Relaxed structures: I4/mmm In(110) on Pm-3m ThTe(111)

12 cells of In(110) on 5 of ThTe(111), with [001] along [1-21]; the film is strained by −0.1% and −2.9% in the plane and +3.5% along its normal. The learned potential PET-MAD placed the film on the substrate, for up to three pairs of terminations. DFT then relaxed up to 6 Å on each side of the interface, with the rest of the substrate held and the rest of the film rigid, and the same atoms of each slab alone.

The interface (In60Te30Th30), relaxed in r2SCAN+rVV10:
120
Lattice="0 9.4354 0 -13.6188 -4.7177 0 0 0 38.4" pbc="T T F"
Te -8.18 -1.567 7.176
Te -10.904 3.151 7.176
Te -5.456 3.151 7.176
Te -0.009 3.151 7.176
Te -2.733 7.868 7.176
Th -10.905 -3.144 8.301
Th -8.181 1.574 8.301
Th -2.734 1.574 8.301
Th -5.458 6.291 8.301
Th -0.01 6.291 8.301
Te -10.902 0.002 9.434
Te -5.455 0.002 9.434
Te -0.007 0.002 9.434
Te -8.178 4.72 9.434
Te -2.731 4.72 9.434
Th -8.179 -1.573 10.447
Th -10.903 3.145 10.447
Th -5.456 3.145 10.447
Th -0.008 3.145 10.447
Th -2.732 7.863 10.447
Te -10.897 -3.144 11.556
Te -8.174 1.574 11.556
Te -2.726 1.574 11.556
Te -5.45 6.292 11.556
Te -0.002 6.292 11.556
Th -10.895 0 12.673
Th -5.447 0 12.673
Th 0 0 12.673
Th -8.171 4.718 12.673
Th -2.724 4.718 12.673
Te -8.171 -1.573 13.785
Te -10.895 3.145 13.785
Te -5.447 3.145 13.785
Te 0 3.145 13.785
Te -2.724 7.863 13.785
Th -10.894 -3.142 14.877
Th -8.167 1.569 14.897
Th -5.447 6.292 14.882
Th -2.723 1.574 14.979
Th -0.007 6.301 14.987
Te -10.908 0.002 15.995
Te -5.435 -0.015 16.008
Te -0.006 0.015 16.027
Te -8.17 4.69 15.968
Te -2.734 4.737 16.054
Th -8.17 -1.612 17.037
Th -10.89 3.118 17.164
Th -5.47 3.084 17.167
Th -0.003 3.205 17.172
Th -2.735 7.899 17.229
Te -10.858 -3.149 18.044
Te -8.165 1.559 18.093
Te -5.506 6.261 18.057
Te -13.611 1.619 18.274
Te -2.708 1.611 18.254
Th -10.644 -0.149 19.34
Th -8.176 4.746 19.345
Th -13.485 -4.551 19.374
Th -5.77 -0.267 19.509
Th -3.033 4.808 19.494
In -5.595 2.93 20.547
In -13.576 -1.174 20.553
In -10.786 3.01 20.619
In -2.767 8.042 20.616
In -8.273 -1.769 21.002
In -11.093 -3.184 21.424
In -8.131 1.387 21.505
In -5.617 6.083 21.511
In -1.541 1.332 21.968
In -1.511 5.688 22.209
In -13.246 3.531 22.368
In -11.472 0.311 22.466
In -4.526 0.547 22.494
In -8.473 4.571 22.618
In -3.56 3.449 22.693
In -9.77 -1.97 23.902
In -6.611 -1.186 23.867
In -13.075 -2.754 24.065
In -6.214 3.456 24.213
In -10.955 4.063 24.234
In -4.124 6.126 24.205
In -2.138 8.641 24.238
In -8.828 1.36 24.368
In -13.294 1.31 24.501
In -10.996 -3.302 26.543
In -13.266 -0.944 26.543
In -8.726 -0.944 26.543
In -4.186 -0.944 26.543
In -10.996 1.415 26.543
In -6.456 1.415 26.543
In -1.917 1.415 26.543
In -13.266 3.774 26.543
In -8.726 3.774 26.543
In -4.186 3.774 26.543
In -6.456 6.133 26.543
In -1.917 6.133 26.543
In -13.266 -3.308 28.919
In -10.996 -0.949 28.919
In -6.456 -0.949 28.919
In -13.266 1.409 28.919
In -8.726 1.409 28.919
In -4.187 1.409 28.919
In -10.996 3.768 28.919
In -6.456 3.768 28.919
In -1.917 3.768 28.919
In -8.726 6.127 28.919
In -4.187 6.127 28.919
In -1.917 8.486 28.919
In -10.995 -3.304 31.314
In -13.265 -0.945 31.314
In -8.726 -0.945 31.314
In -4.186 -0.945 31.314
In -10.995 1.414 31.314
In -6.456 1.414 31.314
In -1.916 1.414 31.314
In -13.265 3.773 31.314
In -8.726 3.773 31.314
In -4.186 3.773 31.314
In -6.456 6.132 31.314
In -1.916 6.132 31.314

The strained slab of I4/mmm In(110) alone (In60), relaxed in r2SCAN+rVV10:
60
Lattice="0 9.4354 0 -13.6188 -4.7177 0 0 0 23.04" pbc="T T F"
In -10.984 -3.233 6.749
In -13.254 -0.875 6.749
In -8.714 -0.875 6.749
In -4.175 -0.875 6.749
In -10.984 1.484 6.749
In -6.445 1.484 6.749
In -1.905 1.484 6.749
In -13.254 3.843 6.749
In -8.714 3.843 6.749
In -4.175 3.843 6.749
In -6.445 6.202 6.749
In -1.905 6.202 6.749
In -13.254 -3.235 9.145
In -10.985 -0.876 9.145
In -6.445 -0.876 9.145
In -13.254 1.482 9.145
In -8.715 1.482 9.145
In -4.175 1.482 9.145
In -10.985 3.841 9.145
In -6.445 3.841 9.145
In -1.905 3.841 9.145
In -8.715 6.2 9.145
In -4.175 6.2 9.145
In -1.905 8.559 9.145
In -10.983 -3.234 11.52
In -13.253 -0.875 11.52
In -8.713 -0.875 11.52
In -4.174 -0.875 11.52
In -10.983 1.483 11.52
In -6.444 1.483 11.52
In -1.904 1.483 11.52
In -13.253 3.842 11.52
In -8.713 3.842 11.52
In -4.174 3.842 11.52
In -6.444 6.201 11.52
In -1.904 6.201 11.52
In -13.253 -3.24 13.896
In -10.984 -0.881 13.896
In -6.444 -0.881 13.896
In -13.253 1.478 13.896
In -8.714 1.478 13.896
In -4.174 1.478 13.896
In -10.984 3.837 13.896
In -6.444 3.837 13.896
In -1.904 3.837 13.896
In -8.714 6.195 13.896
In -4.174 6.195 13.896
In -1.904 8.554 13.896
In -10.983 -3.235 16.291
In -13.253 -0.876 16.291
In -8.713 -0.877 16.291
In -4.174 -0.876 16.291
In -10.983 1.482 16.291
In -6.443 1.482 16.291
In -1.904 1.482 16.291
In -13.253 3.841 16.291
In -8.713 3.841 16.291
In -4.174 3.841 16.291
In -6.443 6.2 16.291
In -1.904 6.2 16.291

The interface (In60Te30Th30), relaxed in r2SCAN+rVV10:
120
Lattice="0 9.4354 0 -13.6188 -4.7177 0 0 0 38.4" pbc="T T F"
Th -10.901 -0.001 7.354
Th -5.454 -0.001 7.354
Th -0.006 -0.001 7.354
Th -8.177 4.717 7.354
Th -2.73 4.717 7.354
Te -8.177 -1.573 7.951
Te -10.901 3.145 7.951
Te -5.453 3.145 7.951
Te -0.005 3.145 7.951
Te -2.729 7.862 7.951
Th -10.901 -3.14 9.283
Th -8.177 1.577 9.283
Th -2.729 1.577 9.283
Th -5.453 6.295 9.283
Th -0.005 6.295 9.283
Te -10.9 0.003 10.423
Te -5.452 0.003 10.423
Te -0.005 0.003 10.423
Te -8.176 4.72 10.423
Te -2.728 4.72 10.423
Th -8.177 -1.573 11.416
Th -10.901 3.144 11.416
Th -5.453 3.144 11.416
Th -0.005 3.144 11.416
Th -2.729 7.862 11.416
Te -10.895 -3.145 12.562
Te -8.171 1.573 12.562
Te -2.724 1.573 12.562
Te -5.447 6.29 12.562
Te 0 6.29 12.562
Th -10.895 0 13.674
Th -5.447 0 13.674
Th 0 0 13.674
Th -8.171 4.718 13.674
Th -2.724 4.718 13.674
Te -13.613 -1.577 14.786
Te -8.169 -1.575 14.791
Te -10.896 3.145 14.79
Te -5.448 3.137 14.792
Te -2.72 7.862 14.792
Th -10.892 -3.15 15.924
Th -8.171 1.564 15.911
Th -2.72 1.564 15.9
Th -5.435 6.284 15.888
Th -0.003 6.283 15.889
Te -10.9 -0.006 16.933
Te -5.436 -0.012 16.901
Te -13.608 4.708 16.927
Te -8.163 4.707 16.927
Te -2.716 4.711 16.923
Th -8.107 -1.562 18.333
Th -10.927 3.167 18.349
Th -2.74 7.891 18.331
Th -13.556 -1.593 18.382
Th -5.455 3.087 18.351
Te -2.699 1.583 19.035
Te -5.415 6.239 19.033
Te -0.023 6.266 19.034
Te -10.826 -3.145 19.082
Te -8.215 1.569 19.058
In -5.748 -0.066 20.567
In -13.165 4.52 20.758
In -11.259 -0.259 20.873
In -2.812 4.342 20.941
In -8.068 4.673 20.966
In -8.267 -1.621 21.587
In -2.882 -0.797 21.639
In -0.203 2.683 21.64
In -10.595 2.771 21.586
In -5.518 2.858 21.622
In -0.737 6.502 22.108
In -5.276 6.489 22.19
In -2.925 1.897 23.345
In -9.653 0.071 23.693
In -7.805 2.474 23.658
In -11.721 -2.22 23.782
In -0.467 0.02 23.819
In -5.495 0.108 23.757
In -9.996 4.732 23.808
In -12.06 2.107 24.112
In -5.063 4.194 24.228
In -0.799 4.228 24.167
In -7.585 6.748 24.229
In -2.984 6.894 24.213
In -9.739 -2.782 26.367
In -12.008 -0.423 26.367
In -7.469 -0.423 26.367
In -2.929 -0.423 26.367
In -9.739 1.936 26.367
In -5.199 1.936 26.367
In -0.659 1.936 26.367
In -12.008 4.295 26.367
In -7.469 4.295 26.367
In -2.929 4.295 26.367
In -5.199 6.654 26.367
In -0.659 6.654 26.367
In -12.009 -2.787 28.744
In -9.739 -0.429 28.744
In -5.199 -0.429 28.744
In -12.009 1.93 28.744
In -7.469 1.93 28.744
In -2.929 1.93 28.744
In -9.739 4.289 28.744
In -5.199 4.289 28.744
In -0.66 4.289 28.744
In -7.469 6.648 28.744
In -2.929 6.648 28.744
In -0.66 9.007 28.744
In -9.738 -2.783 31.139
In -12.008 -0.424 31.139
In -7.469 -0.424 31.139
In -2.929 -0.424 31.139
In -9.738 1.935 31.139
In -5.199 1.935 31.139
In -0.659 1.935 31.139
In -12.008 4.294 31.139
In -7.469 4.294 31.139
In -2.929 4.294 31.139
In -5.199 6.653 31.139
In -0.659 6.653 31.139
